Relaxed surfaces of BaAl4S7 (Pmn21)

Miller indices refer to the conventional cell with roughly a = 14.8 Å, b = 6.2 Å, c = 5.9 Å. A slab's termination, or an adsorbate's site, needn't be the most stable one. Unless it was free, the lattice is the bulk crystal's, which may come from another functional.

A (210) slab (24 Al, 6 Ba and 42 S atoms), relaxed in r2SCAN with the first 30 atoms held:
72
Lattice="5.9251 0 0 0 19.4606 0 0 0 29.7453" pbc="T T F"
Al 2.243 2.051 12.151
S 5.827 11.755 12.182
S 0.006 2.143 12.263
S 2.969 7.587 12.691
Al 5.206 7.68 12.803
S 2.864 17.436 12.773
S 0.037 5.55 13.268
S 0.037 15.255 13.289
Al 2.343 15.362 13.342
Al 2.343 5.584 13.382
Ba 2.831 11.112 14.125
S 2.92 1.429 14.181
S 5.827 9.087 14.419
Al 2.243 18.783 14.44
S 0.006 18.877 14.55
S 2.969 14.332 15.195
S 2.864 4.662 15.326
Al 5.206 14.427 15.305
Ba 5.793 2.637 15.62
S 5.883 12.32 15.564
Al 5.305 8.165 16.363
Al 5.305 17.848 16.403
S 3 8.199 16.478
S 3 17.955 16.456
Al 2.243 6.069 16.942
S 5.827 15.774 16.973
S 0.006 6.162 17.054
S 2.969 11.606 17.482
S 2.864 1.994 17.564
Al 5.206 11.698 17.594
S 2.748 3.814 7.58
S 5.72 1.203 7.98
S 3.031 13.389 8.048
S 0.15 10.816 8.351
Al 1.302 2.611 8.743
Al 4.251 2.664 8.707
Al 2.034 11.733 8.941
S 2.68 17.025 9.218
S 5.75 4.351 9.471
Al 2.291 14.917 9.516
Ba 2.706 7.328 9.625
S 0.032 14.646 9.681
S 2.793 1.37 10.047
Ba 5.579 17.679 10.238
S 3.023 10.314 10.371
Al 5.28 10.481 10.389
S 5.771 8.198 10.711
Al 5.29 4.109 11.642
Al 5.286 13.857 11.606
S 2.998 13.989 11.624
S 2.996 4.247 11.708
S 0.034 9.502 18.037
Al 2.327 9.64 18.104
S 0.036 19.221 18.121
Al 2.323 19.352 18.139
S 2.809 5.551 19.034
Al 2.317 3.269 19.356
S 0.06 3.435 19.375
Ba 2.617 15.53 19.507
S 5.755 12.379 19.699
Ba 5.669 6.421 20.12
S 2.995 18.564 20.064
Al 5.254 18.293 20.23
S 2.787 9.398 20.275
S 5.643 16.184 20.528
Al 4.997 2.016 20.804
Al 1.288 11.085 21.038
Al 4.264 11.138 21.002
S 3.113 2.933 21.395
S 0.068 0.36 21.698
S 2.758 12.546 21.766
S 5.71 9.935 22.166

A (111) slab (24 Al, 6 Ba and 42 S atoms), relaxed in r2SCAN with the first 28 atoms held:
72
Lattice="8.6146 0 0 4.0753 15.5177 0 0 0 29.2649" pbc="T T F"
Ba 7.144 0.436 12.213
Al 3.308 2.248 12.358
S 9.767 6.279 12.435
S 4.923 9.843 12.784
Al 9.647 11.871 13.033
S 3.681 0.181 13.1
S 7.078 3.987 13.414
S 9.767 9.699 13.422
Al 5.933 11.655 13.555
S 4.952 13.576 14.039
S 3.523 3.757 14.09
Al 8.334 5.8 14.091
S 7.03 7.595 14.293
S 9.94 13.473 14.531
S 0.877 1.477 15.026
Al 5.572 3.456 15.082
Ba 3.689 7.375 15.056
Al 8.334 9.222 15.079
S 5.864 1.301 15.496
S 7.078 11.118 15.472
Al 11.922 13.152 15.503
Al 1.857 3.36 15.639
S 9.462 5.305 15.952
S 3.523 10.952 16.165
Ba 7.144 14.762 16.346
Al 7.847 1.056 16.49
S 5.692 5.087 16.568
S 9.462 8.651 16.917
S 11.728 13.104 7.823
Al 4.786 12.783 9.234
S 2.449 5.181 9.344
S 5.477 10.731 9.388
Al 10.396 13.224 9.491
S 8.997 14.799 9.815
S 7.488 5.202 9.993
S 2.354 8.787 10.106
S 5.395 14.59 10.285
Al 9.502 4.559 10.767
Al 2.925 6.736 10.764
Al 3.844 10.223 10.856
S 5.017 2.648 10.975
Ba 7.593 8.32 11.182
S 11.196 12.199 11.306
Al 7.364 14.365 11.347
Al 5.926 4.611 11.451
S 1.199 2.49 11.575
S 4.818 6.54 11.935
S 7.618 12.166 12.022
Al 5.558 10.706 17.098
S 5.649 8.514 17.286
S 12.193 14.499 17.258
S 2.94 3.151 17.808
Al 10.591 10.349 17.825
S 8.162 2.505 18.136
S 9.242 12.045 18.288
Al 4.508 4.744 18.505
Ba 7.922 6.447 18.635
S 5.834 12.317 18.584
Al 1.482 2.182 19.344
S 3.612 6.634 19.3
Al 4.807 8.59 19.37
S 2.317 0.056 19.481
S 3.079 9.993 19.736
Al 7.536 11.419 19.756
Ba 11.667 13.129 20.067
Al 7.129 2.446 20.183
S 5.826 4.231 20.244
S 6.836 9.293 20.392
Al 8.222 14.94 20.52
S 6.122 0.394 20.66
S 9.108 2.794 21.223
S 8.202 12.928 21.4

A (100) slab (8 Al, 2 Ba and 14 S atoms), relaxed in r2SCAN with the first 12 atoms held:
24
Lattice="5.9251 0 0 0 6.2533 0 0 0 28.9687" pbc="T T F"
Al 5.305 1.971 11.596
S 3 2.081 11.644
S 0.037 4.172 11.611
Al 2.343 4.282 11.658
Al 2.243 1.068 13.574
S 0.006 1.213 13.576
S 2.864 5.179 13.614
S 2.92 2.224 15.355
Ba 5.793 4.103 15.355
Al 2.243 1.068 17.136
S 0.006 1.213 17.134
S 2.864 5.179 17.096
S 5.762 3.945 7.761
Ba 2.569 2.341 8.386
Al 5.263 5.063 9.539
S 5.793 1.008 9.65
S 2.977 5.124 9.718
S 2.996 2.065 19.041
S 0.048 4.198 19.04
Al 5.288 2.015 19.101
Al 2.366 4.255 19.063
Al 4.952 5.534 20.536
S 0.023 1.111 21.009
S 2.966 4.964 21.072
